Relaxed structures: P-3m1 CaI2(0001) on P-3m1 BaMg2P2(0001)

1 cell of CaI2(0001) on 1 of BaMg2P2(0001), with [1-210] along [11-20]; the film is strained by −2.7% and −2.7% in the plane and +2.4% along its normal. The learned potential PET-MAD placed the film on the substrate, for up to three pairs of terminations. DFT then relaxed up to 6 Å on each side of the interface, with the rest of the substrate held and the rest of the film rigid, and the same atoms of each slab alone.

The interface (3 Ba, 3 Ca, 6 I, 6 Mg and 6 P atoms), relaxed in r2SCAN+rVV10:
24
Lattice="4.35 0 0 -2.175 3.7672 0 0 0 56" pbc="T T F"
Mg 2.169 1.257 7.189
P -0.004 2.511 7.741
Ba 0.001 0.003 9.922
P 2.175 1.256 12.007
Mg 0 2.511 12.766
Mg 2.175 1.256 14.623
P 0 2.511 15.382
Ba 0 0 17.484
P 2.175 1.256 19.585
Mg 0 2.511 20.344
Mg 2.175 1.256 22.202
P 0 2.511 22.96
Ba 0.001 0 25.058
P 2.173 1.259 27.216
Mg -0.002 2.514 27.782
I 0.014 2.526 30.994
Ca 2.189 1.271 32.81
I 0.015 0.016 34.634
I 0.023 2.537 38.077
Ca 2.198 1.281 39.912
I 0.023 0.025 41.746
I 0.023 2.534 45.224
Ca 2.2 1.277 47.053
I 0.024 0.022 48.875

The strained slab of P-3m1 CaI2(0001) alone (3 Ca and 6 I atoms), relaxed in r2SCAN+rVV10:
9
Lattice="4.35 0 0 -2.175 3.7672 0 0 0 32" pbc="T T F"
I 0.024 2.549 7.037
Ca 2.197 1.295 8.862
I 0.024 0.041 10.691
I 0.028 2.546 14.165
Ca 2.203 1.291 16
I 0.028 0.035 17.834
I 0.027 2.544 21.312
Ca 2.204 1.287 23.141
I 0.029 0.032 24.963
